Relaxed structures from a DFT study of the etch step *RuOF2 + *F → RuOF3(g) (the Ru is an adatom, and takes F from the terrace) on Ru(0001) with 8.9 F per nm² on its terrace

They can include metastable forms and reference structures, such as a clean host or a free molecule. Learned potentials proposed many of the starting structures, and made any amorphous part.

A slab (F11ORu65), relaxed in r2SCAN+rVV10 with the first 32 atoms held:
77
Lattice="10.788 0 0 -5.394 9.3427 0 0 0 22.5" pbc="T T F"
Ru 0 1.557 6
Ru 2.697 1.557 6
Ru 5.394 1.557 6
Ru 8.091 1.557 6
Ru -1.348 3.893 6
Ru 1.349 3.893 6
Ru 4.046 3.893 6
Ru 6.743 3.893 6
Ru -2.697 6.229 6
Ru 0 6.229 6
Ru 2.697 6.229 6
Ru 5.394 6.229 6
Ru -4.045 8.564 6
Ru -1.348 8.564 6
Ru 1.349 8.564 6
Ru 4.046 8.564 6
Ru 1.349 0.779 8.126
Ru 4.045 0.779 8.126
Ru 6.743 0.779 8.126
Ru 9.44 0.779 8.126
Ru 0 3.114 8.126
Ru 2.697 3.114 8.126
Ru 5.394 3.114 8.126
Ru 8.091 3.114 8.126
Ru -1.348 5.45 8.126
Ru 1.349 5.45 8.126
Ru 4.046 5.45 8.126
Ru 6.743 5.45 8.126
Ru -2.697 7.786 8.126
Ru 0 7.786 8.126
Ru 2.697 7.786 8.126
Ru 5.394 7.786 8.126
Ru 5.397 1.541 10.238
Ru 0.003 1.557 10.241
Ru 6.747 3.891 10.242
Ru 2.691 6.234 10.242
Ru 5.395 6.229 10.241
Ru 2.697 1.55 10.269
Ru 8.087 1.549 10.271
Ru -1.349 3.89 10.265
Ru 1.352 3.888 10.264
Ru 4.046 3.89 10.257
Ru -2.692 6.231 10.271
Ru -0.008 6.228 10.254
Ru -4.048 8.564 10.266
Ru -1.357 8.565 10.271
Ru 1.355 8.572 10.273
Ru 4.045 8.561 10.268
Ru 1.35 0.782 12.313
Ru 4.079 0.763 12.345
Ru 9.462 0.783 12.307
Ru 0.016 3.123 12.313
Ru 5.467 3.096 12.308
Ru 8.073 3.121 12.311
Ru -1.355 5.438 12.3
Ru 1.344 5.438 12.287
Ru 6.719 5.437 12.302
Ru 4.056 5.534 12.324
Ru 2.719 7.734 12.313
Ru -2.703 7.771 12.302
Ru 0.007 7.752 12.321
Ru 5.389 7.765 12.313
Ru 6.678 0.811 12.36
Ru 2.71 3.117 12.351
F 8.116 0.076 13.827
F 2.646 0.11 13.869
F 0.007 1.567 13.861
F 0.049 4.556 13.886
F -1.409 7.004 13.882
F 1.392 7.041 13.894
F 5.373 0.757 14.015
F 8.188 3.062 14.2
O 2.857 3.203 14.245
Ru 4.445 4.139 14.222
F 5.402 7.907 14.205
F 6.314 5.208 14.261
F 4.714 4.324 16.033

A slab (F11ORu65, net moment 0.3 μB), relaxed in r2SCAN+rVV10 with the first 32 atoms held:
77
Lattice="10.788 0 0 -5.394 9.3427 0 0 0 22.5" pbc="T T F"
Ru 0 1.557 6
Ru 2.697 1.557 6
Ru 5.394 1.557 6
Ru 8.091 1.557 6
Ru -1.348 3.893 6
Ru 1.349 3.893 6
Ru 4.046 3.893 6
Ru 6.743 3.893 6
Ru -2.697 6.229 6
Ru 0 6.229 6
Ru 2.697 6.229 6
Ru 5.394 6.229 6
Ru -4.045 8.564 6
Ru -1.348 8.564 6
Ru 1.349 8.564 6
Ru 4.046 8.564 6
Ru 1.349 0.779 8.126
Ru 4.045 0.779 8.126
Ru 6.743 0.779 8.126
Ru 9.44 0.779 8.126
Ru 0 3.114 8.126
Ru 2.697 3.114 8.126
Ru 5.394 3.114 8.126
Ru 8.091 3.114 8.126
Ru -1.348 5.45 8.126
Ru 1.349 5.45 8.126
Ru 4.046 5.45 8.126
Ru 6.743 5.45 8.126
Ru -2.697 7.786 8.126
Ru 0 7.786 8.126
Ru 2.697 7.786 8.126
Ru 5.394 7.786 8.126
Ru 5.394 1.538 10.238
Ru 0.001 1.557 10.241
Ru 6.751 3.892 10.239
Ru 2.688 6.233 10.242
Ru 5.398 6.233 10.237
Ru 2.696 1.549 10.271
Ru 8.089 1.547 10.271
Ru -1.348 3.889 10.267
Ru 1.351 3.888 10.268
Ru 4.046 3.891 10.251
Ru -2.695 6.229 10.273
Ru -0.007 6.227 10.257
Ru -4.048 8.565 10.267
Ru -1.359 8.566 10.274
Ru 1.353 8.571 10.272
Ru 4.044 8.563 10.267
Ru 1.348 0.781 12.313
Ru 9.46 0.781 12.307
Ru 0.012 3.123 12.316
Ru 2.719 3.123 12.339
Ru 5.45 3.101 12.281
Ru 8.07 3.12 12.31
Ru -1.36 5.438 12.3
Ru 1.347 5.44 12.294
Ru 6.71 5.431 12.302
Ru 4.056 5.515 12.296
Ru 2.712 7.739 12.306
Ru -2.706 7.768 12.304
Ru 0.001 7.751 12.321
Ru 5.386 7.762 12.31
Ru 4.082 0.767 12.351
Ru 6.681 0.804 12.354
F 8.121 0.079 13.83
F 2.649 0.113 13.869
F 0.005 1.567 13.862
F 0.056 4.554 13.887
F -1.414 7.001 13.885
F 1.398 7.029 13.893
F 5.38 0.752 14.014
F 8.167 3.059 14.199
F 5.386 7.889 14.203
O 2.862 3.211 14.264
Ru 4.433 4.142 14.292
F 6.298 5.199 14.268
F 4.739 4.358 16.094

A slab (F11ORu65), relaxed in r2SCAN+rVV10 with the first 32 atoms held:
77
Lattice="10.788 0 0 -5.394 9.3427 0 0 0 22.5" pbc="T T F"
Ru 0 1.557 6
Ru 2.697 1.557 6
Ru 5.394 1.557 6
Ru 8.091 1.557 6
Ru -1.348 3.893 6
Ru 1.349 3.893 6
Ru 4.046 3.893 6
Ru 6.743 3.893 6
Ru -2.697 6.229 6
Ru 0 6.229 6
Ru 2.697 6.229 6
Ru 5.394 6.229 6
Ru -4.045 8.564 6
Ru -1.348 8.564 6
Ru 1.349 8.564 6
Ru 4.046 8.564 6
Ru 1.349 0.779 8.126
Ru 4.045 0.779 8.126
Ru 6.743 0.779 8.126
Ru 9.44 0.779 8.126
Ru 0 3.114 8.126
Ru 2.697 3.114 8.126
Ru 5.394 3.114 8.126
Ru 8.091 3.114 8.126
Ru -1.348 5.45 8.126
Ru 1.349 5.45 8.126
Ru 4.046 5.45 8.126
Ru 6.743 5.45 8.126
Ru -2.697 7.786 8.126
Ru 0 7.786 8.126
Ru 2.697 7.786 8.126
Ru 5.394 7.786 8.126
Ru 2.695 1.569 10.247
Ru 5.392 1.554 10.235
Ru 8.084 1.571 10.249
Ru 6.74 3.892 10.242
Ru 2.687 6.241 10.248
Ru -1.358 8.558 10.244
Ru 1.354 8.573 10.238
Ru 4.048 8.569 10.245
Ru 0.002 1.562 10.308
Ru -1.344 3.892 10.263
Ru 1.347 3.901 10.262
Ru 4.056 3.91 10.265
Ru -2.699 6.235 10.271
Ru -0.004 6.224 10.258
Ru 5.392 6.23 10.259
Ru -4.035 8.57 10.257
Ru 1.443 0.748 12.31
Ru 9.339 0.726 12.314
Ru 4.016 0.766 12.262
Ru 6.76 0.814 12.28
Ru 5.477 3.033 12.334
Ru 2.719 3.111 12.342
Ru 8.078 3.127 12.309
Ru 0.025 3.238 12.343
Ru 6.692 5.428 12.295
Ru -1.379 5.486 12.299
Ru 4.046 5.555 12.335
Ru 0.02 7.825 12.274
Ru 2.72 7.816 12.287
Ru 5.402 7.789 12.301
Ru 1.291 5.417 12.353
Ru -2.673 7.784 12.355
F -0.044 1.578 13.696
F 2.778 0.116 13.914
F 8.02 0.09 13.899
F 2.559 6.321 13.852
F 0.243 4.556 13.974
F -2.123 6.544 13.951
O 2.9 3.105 14.233
F 8.254 3.067 14.195
Ru 4.523 3.979 14.225
F 5.368 7.921 14.193
F 0.159 7.971 14.157
F 6.29 5.149 14.265
F 4.938 3.888 16.018

A slab (F11ORu65, net moment 0.8 μB), relaxed in r2SCAN+rVV10 with the first 32 atoms held:
77
Lattice="10.788 0 0 -5.394 9.3427 0 0 0 22.5" pbc="T T F"
Ru 0 1.557 6
Ru 2.697 1.557 6
Ru 5.394 1.557 6
Ru 8.091 1.557 6
Ru -1.348 3.893 6
Ru 1.349 3.893 6
Ru 4.046 3.893 6
Ru 6.743 3.893 6
Ru -2.697 6.229 6
Ru 0 6.229 6
Ru 2.697 6.229 6
Ru 5.394 6.229 6
Ru -4.045 8.564 6
Ru -1.348 8.564 6
Ru 1.349 8.564 6
Ru 4.046 8.564 6
Ru 1.349 0.779 8.126
Ru 4.045 0.779 8.126
Ru 6.743 0.779 8.126
Ru 9.44 0.779 8.126
Ru 0 3.114 8.126
Ru 2.697 3.114 8.126
Ru 5.394 3.114 8.126
Ru 8.091 3.114 8.126
Ru -1.348 5.45 8.126
Ru 1.349 5.45 8.126
Ru 4.046 5.45 8.126
Ru 6.743 5.45 8.126
Ru -2.697 7.786 8.126
Ru 0 7.786 8.126
Ru 2.697 7.786 8.126
Ru 5.394 7.786 8.126
Ru 2.694 1.569 10.249
Ru 5.389 1.55 10.234
Ru 8.086 1.57 10.247
Ru 6.745 3.895 10.237
Ru 2.686 6.24 10.249
Ru -1.359 8.559 10.244
Ru 1.352 8.571 10.238
Ru 4.047 8.569 10.246
Ru 0 1.561 10.308
Ru -1.343 3.894 10.263
Ru 1.348 3.9 10.262
Ru 4.056 3.909 10.261
Ru -2.702 6.234 10.275
Ru -0.005 6.224 10.259
Ru 5.394 6.231 10.256
Ru -4.036 8.572 10.258
Ru 1.442 0.749 12.313
Ru 9.339 0.726 12.313
Ru 4.015 0.767 12.264
Ru 6.757 0.806 12.273
Ru 5.467 3.045 12.302
Ru 2.723 3.115 12.333
Ru 8.075 3.127 12.307
Ru 0.024 3.235 12.342
Ru 6.684 5.421 12.298
Ru -1.382 5.485 12.304
Ru 4.046 5.535 12.317
Ru 0.016 7.823 12.276
Ru 2.716 7.828 12.29
Ru 5.401 7.786 12.3
Ru 1.29 5.414 12.351
Ru -2.676 7.782 12.351
F -0.046 1.579 13.697
F 2.58 6.317 13.833
F 2.778 0.12 13.915
F 8.022 0.081 13.898
F 0.222 4.57 13.97
F -2.145 6.54 13.951
F 8.237 3.063 14.194
F 5.357 7.907 14.192
F 0.157 7.955 14.16
O 2.893 3.103 14.252
Ru 4.52 3.945 14.288
F 6.26 5.136 14.277
F 4.963 3.835 16.076

A slab (F11ORu65), relaxed in r2SCAN+rVV10 with the first 32 atoms held:
77
Lattice="10.788 0 0 -5.394 9.3427 0 0 0 22.5" pbc="T T F"
Ru 0 1.557 6
Ru 2.697 1.557 6
Ru 5.394 1.557 6
Ru 8.091 1.557 6
Ru -1.348 3.893 6
Ru 1.349 3.893 6
Ru 4.046 3.893 6
Ru 6.743 3.893 6
Ru -2.697 6.229 6
Ru 0 6.229 6
Ru 2.697 6.229 6
Ru 5.394 6.229 6
Ru -4.045 8.564 6
Ru -1.348 8.564 6
Ru 1.349 8.564 6
Ru 4.046 8.564 6
Ru 1.349 0.779 8.126
Ru 4.045 0.779 8.126
Ru 6.743 0.779 8.126
Ru 9.44 0.779 8.126
Ru 0 3.114 8.126
Ru 2.697 3.114 8.126
Ru 5.394 3.114 8.126
Ru 8.091 3.114 8.126
Ru -1.348 5.45 8.126
Ru 1.349 5.45 8.126
Ru 4.046 5.45 8.126
Ru 6.743 5.45 8.126
Ru -2.697 7.786 8.126
Ru 0 7.786 8.126
Ru 2.697 7.786 8.126
Ru 5.394 7.786 8.126
Ru 5.38 1.548 10.238
Ru 8.087 1.557 10.241
Ru -0.015 6.232 10.249
Ru -0.005 1.554 10.257
Ru 2.704 1.568 10.268
Ru -1.354 3.909 10.25
Ru 1.361 3.889 10.282
Ru 4.049 3.877 10.264
Ru 6.74 3.905 10.257
Ru -2.701 6.233 10.257
Ru 2.682 6.231 10.253
Ru 5.409 6.227 10.26
Ru -4.053 8.566 10.258
Ru -1.358 8.569 10.276
Ru 1.354 8.563 10.253
Ru 4.045 8.56 10.28
Ru 1.35 0.79 12.299
Ru 4.051 0.788 12.318
Ru 6.727 0.785 12.289
Ru 9.418 0.857 12.322
Ru -0.005 3.124 12.266
Ru 5.459 3.06 12.317
Ru 8.115 3.09 12.261
Ru -1.329 5.453 12.336
Ru 1.321 5.473 12.289
Ru 4.03 5.496 12.329
Ru 2.644 7.735 12.319
Ru 5.441 7.743 12.327
Ru -2.72 7.761 12.284
Ru 0.017 7.791 12.293
Ru 2.642 3.08 12.385
Ru 6.697 5.463 12.419
F 4.053 8.59 13.77
F 9.208 2.287 13.912
O 6.126 4.129 13.861
F -0.089 4.618 13.885
F -1.399 7.043 13.865
F 1.435 7.063 13.925
F 6.589 6.97 13.96
F 1.2 0.717 14.182
F 4.041 0.74 14.208
F 6.849 0.728 14.174
Ru 4.185 4.091 14.171
F 2.286 3.43 14.396
F 4.282 4.488 15.969

A slab (F8Ru64), relaxed in r2SCAN+rVV10 with the first 32 atoms held:
72
Lattice="10.788 0 0 -5.394 9.3427 0 0 0 22.5" pbc="T T F"
Ru 0 1.557 6
Ru 2.697 1.557 6
Ru 5.394 1.557 6
Ru 8.091 1.557 6
Ru -1.348 3.893 6
Ru 1.349 3.893 6
Ru 4.046 3.893 6
Ru 6.743 3.893 6
Ru -2.697 6.229 6
Ru 0 6.229 6
Ru 2.697 6.229 6
Ru 5.394 6.229 6
Ru -4.045 8.564 6
Ru -1.348 8.564 6
Ru 1.349 8.564 6
Ru 4.046 8.564 6
Ru 1.349 0.779 8.126
Ru 4.045 0.779 8.126
Ru 6.743 0.779 8.126
Ru 9.44 0.779 8.126
Ru 0 3.114 8.126
Ru 2.697 3.114 8.126
Ru 5.394 3.114 8.126
Ru 8.091 3.114 8.126
Ru -1.348 5.45 8.126
Ru 1.349 5.45 8.126
Ru 4.046 5.45 8.126
Ru 6.743 5.45 8.126
Ru -2.697 7.786 8.126
Ru 0 7.786 8.126
Ru 2.697 7.786 8.126
Ru 5.394 7.786 8.126
Ru 5.388 1.566 10.234
Ru -2.691 6.228 10.248
Ru -1.356 8.582 10.247
Ru -0.003 1.554 10.277
Ru 2.693 1.562 10.257
Ru 8.099 1.559 10.26
Ru -1.356 3.907 10.252
Ru 1.354 3.891 10.251
Ru 4.043 3.889 10.25
Ru 6.754 3.904 10.261
Ru -0.014 6.214 10.251
Ru 2.697 6.241 10.256
Ru 5.4 6.238 10.251
Ru -4.054 8.572 10.278
Ru 1.372 8.563 10.265
Ru 4.054 8.578 10.308
Ru -0.015 7.785 12.245
Ru 1.378 0.806 12.316
Ru 4.093 0.831 12.297
Ru 6.659 0.796 12.279
Ru 2.731 3.13 12.282
Ru 5.391 3.149 12.268
Ru 8.084 3.073 12.293
Ru 0.011 3.173 12.271
Ru 4.053 5.394 12.274
Ru 1.411 5.476 12.288
Ru 6.713 5.483 12.296
Ru 2.653 7.733 12.348
Ru -2.66 7.781 12.266
Ru 9.4 0.888 12.37
Ru -1.332 5.432 12.387
Ru 5.468 7.714 12.354
F 4.088 8.59 13.788
F -1.416 7.048 13.898
F 5.403 0.582 13.983
F 8.759 2.074 14.008
F -0.45 4.349 13.974
F 6.347 6.645 14.003
F 1.79 6.674 13.996
F 1.38 0.781 14.225

A slab (F11ORu65), relaxed in r2SCAN+rVV10 with the first 32 atoms held:
77
Lattice="10.788 0 0 -5.394 9.3427 0 0 0 22.5" pbc="T T F"
Ru 0 1.557 6
Ru 2.697 1.557 6
Ru 5.394 1.557 6
Ru 8.091 1.557 6
Ru -1.348 3.893 6
Ru 1.349 3.893 6
Ru 4.046 3.893 6
Ru 6.743 3.893 6
Ru -2.697 6.229 6
Ru 0 6.229 6
Ru 2.697 6.229 6
Ru 5.394 6.229 6
Ru -4.045 8.564 6
Ru -1.348 8.564 6
Ru 1.349 8.564 6
Ru 4.046 8.564 6
Ru 1.349 0.779 8.126
Ru 4.045 0.779 8.126
Ru 6.743 0.779 8.126
Ru 9.44 0.779 8.126
Ru 0 3.114 8.126
Ru 2.697 3.114 8.126
Ru 5.394 3.114 8.126
Ru 8.091 3.114 8.126
Ru -1.348 5.45 8.126
Ru 1.349 5.45 8.126
Ru 4.046 5.45 8.126
Ru 6.743 5.45 8.126
Ru -2.697 7.786 8.126
Ru 0 7.786 8.126
Ru 2.697 7.786 8.126
Ru 5.394 7.786 8.126
Ru -0.002 1.555 10.245
Ru -1.356 3.899 10.242
Ru 1.354 3.875 10.242
Ru 6.732 3.895 10.239
Ru -2.695 6.24 10.24
Ru -0.009 6.239 10.239
Ru 2.701 6.215 10.242
Ru -4.04 8.568 10.238
Ru 4.049 8.559 10.249
Ru 2.707 1.569 10.321
Ru 5.393 1.554 10.256
Ru 8.094 1.551 10.295
Ru 4.031 3.909 10.28
Ru 5.384 6.226 10.268
Ru -1.341 8.566 10.252
Ru 1.336 8.557 10.282
Ru 1.264 0.734 12.31
Ru 4.167 0.705 12.321
Ru 9.523 0.734 12.307
Ru 6.692 0.768 12.318
Ru -0.02 3.127 12.282
Ru 5.386 3.13 12.298
Ru 8.081 3.181 12.294
Ru -1.369 5.448 12.264
Ru 1.28 5.41 12.253
Ru 6.763 5.432 12.26
Ru -2.704 7.769 12.285
Ru 2.723 7.827 12.338
Ru 5.429 7.823 12.261
Ru 2.668 3.254 12.397
Ru 4.151 5.448 12.374
Ru 0.027 7.782 12.425
F 2.721 1.474 13.685
F 8.106 1.494 13.766
O 0.573 6.327 13.847
F 8.047 4.735 13.888
F 5.42 9.239 13.929
F -0.025 9.308 13.963
F 5.44 3.006 14.194
F -0.115 3.073 14.183
F -2.704 7.755 14.189
Ru 2.513 6.083 14.269
F 2.511 4.075 14.361
F 4.502 5.759 14.43
F 2.671 8.064 14.399

A slab (F11ORu65), relaxed in r2SCAN+rVV10 with the first 32 atoms held:
77
Lattice="10.788 0 0 -5.394 9.3427 0 0 0 22.5" pbc="T T F"
Ru 0 1.557 6
Ru 2.697 1.557 6
Ru 5.394 1.557 6
Ru 8.091 1.557 6
Ru -1.348 3.893 6
Ru 1.349 3.893 6
Ru 4.046 3.893 6
Ru 6.743 3.893 6
Ru -2.697 6.229 6
Ru 0 6.229 6
Ru 2.697 6.229 6
Ru 5.394 6.229 6
Ru -4.045 8.564 6
Ru -1.348 8.564 6
Ru 1.349 8.564 6
Ru 4.046 8.564 6
Ru 1.349 0.779 8.126
Ru 4.045 0.779 8.126
Ru 6.743 0.779 8.126
Ru 9.44 0.779 8.126
Ru 0 3.114 8.126
Ru 2.697 3.114 8.126
Ru 5.394 3.114 8.126
Ru 8.091 3.114 8.126
Ru -1.348 5.45 8.126
Ru 1.349 5.45 8.126
Ru 4.046 5.45 8.126
Ru 6.743 5.45 8.126
Ru -2.697 7.786 8.126
Ru 0 7.786 8.126
Ru 2.697 7.786 8.126
Ru 5.394 7.786 8.126
Ru -1.356 3.893 10.243
Ru 1.346 3.87 10.229
Ru -2.688 6.232 10.245
Ru -0.015 6.239 10.225
Ru 2.698 6.214 10.245
Ru -4.045 8.585 10.248
Ru -0.006 1.542 10.26
Ru 5.396 1.543 10.272
Ru 8.086 1.548 10.263
Ru 2.705 1.559 10.284
Ru 4.045 3.901 10.271
Ru 6.733 3.888 10.261
Ru 5.388 6.229 10.271
Ru 1.333 8.55 10.29
Ru -1.331 8.574 10.265
Ru 4.047 8.559 10.278
Ru 1.254 5.407 12.249
Ru 4.018 0.754 12.32
Ru 6.726 0.757 12.321
Ru 9.461 0.751 12.306
Ru -0.005 3.118 12.285
Ru 5.373 3.111 12.31
Ru 8.091 3.143 12.304
Ru 2.668 3.191 12.313
Ru -1.358 5.439 12.272
Ru 6.748 5.449 12.265
Ru -2.734 7.749 12.273
Ru 2.712 7.807 12.348
Ru 5.441 7.812 12.283
Ru 1.382 0.789 12.352
Ru 4.14 5.428 12.367
Ru 0.022 7.753 12.441
F 8.075 1.542 13.834
F 10.733 0.067 13.897
F -2.562 4.64 13.885
O 0.583 6.268 13.883
F -3.851 7.118 13.919
F 0.11 9.254 13.933
F 2.721 0.773 13.986
F 5.429 3 14.201
F -0.105 3.085 14.179
F 2.519 3.946 14.312
Ru 2.517 5.974 14.264
F 4.502 5.659 14.414
F 2.697 7.955 14.412

A slab (F11ORu65), relaxed in r2SCAN+rVV10 with the first 32 atoms held:
77
Lattice="10.788 0 0 -5.394 9.3427 0 0 0 22.5" pbc="T T F"
Ru 0 1.557 6
Ru 2.697 1.557 6
Ru 5.394 1.557 6
Ru 8.091 1.557 6
Ru -1.348 3.893 6
Ru 1.349 3.893 6
Ru 4.046 3.893 6
Ru 6.743 3.893 6
Ru -2.697 6.229 6
Ru 0 6.229 6
Ru 2.697 6.229 6
Ru 5.394 6.229 6
Ru -4.045 8.564 6
Ru -1.348 8.564 6
Ru 1.349 8.564 6
Ru 4.046 8.564 6
Ru 1.349 0.779 8.126
Ru 4.045 0.779 8.126
Ru 6.743 0.779 8.126
Ru 9.44 0.779 8.126
Ru 0 3.114 8.126
Ru 2.697 3.114 8.126
Ru 5.394 3.114 8.126
Ru 8.091 3.114 8.126
Ru -1.348 5.45 8.126
Ru 1.349 5.45 8.126
Ru 4.046 5.45 8.126
Ru 6.743 5.45 8.126
Ru -2.697 7.786 8.126
Ru 0 7.786 8.126
Ru 2.697 7.786 8.126
Ru 5.394 7.786 8.126
Ru 4.04 3.872 10.232
Ru 6.738 3.891 10.243
Ru 2.705 6.24 10.244
Ru 5.405 6.242 10.226
Ru -1.361 8.571 10.25
Ru 0 1.565 10.264
Ru 2.685 1.567 10.264
Ru 5.379 1.557 10.259
Ru 8.092 1.558 10.258
Ru -1.344 3.895 10.271
Ru 1.364 3.893 10.285
Ru -2.691 6.227 10.257
Ru -0.003 6.236 10.274
Ru -4.06 8.571 10.288
Ru 1.345 8.561 10.276
Ru 4.032 8.56 10.271
Ru 4.124 5.391 12.247
Ru 1.36 0.797 12.289
Ru 4.043 0.757 12.337
Ru 6.74 0.781 12.27
Ru 9.449 0.766 12.302
Ru 0.044 3.097 12.316
Ru 5.403 3.11 12.276
Ru 8.035 3.094 12.311
Ru -1.345 5.51 12.31
Ru 1.316 5.455 12.343
Ru 6.731 5.455 12.283
Ru 5.337 7.726 12.323
Ru -2.721 7.777 12.292
Ru -0.054 7.797 12.298
Ru 2.685 3.158 12.448
Ru 2.672 7.876 12.372
F -1.359 3.889 13.793
F 2.625 0.022 13.894
F 5.386 0.075 13.887
F 6.706 2.496 13.9
O 3.715 4.369 13.875
F -1.296 6.898 13.921
F 1.352 2.521 13.958
F 9.527 0.873 14.197
F 6.823 5.384 14.179
Ru 3.01 6.198 14.265
F 4.772 7.218 14.313
F 1.202 5.37 14.409
F 2.312 8.076 14.424
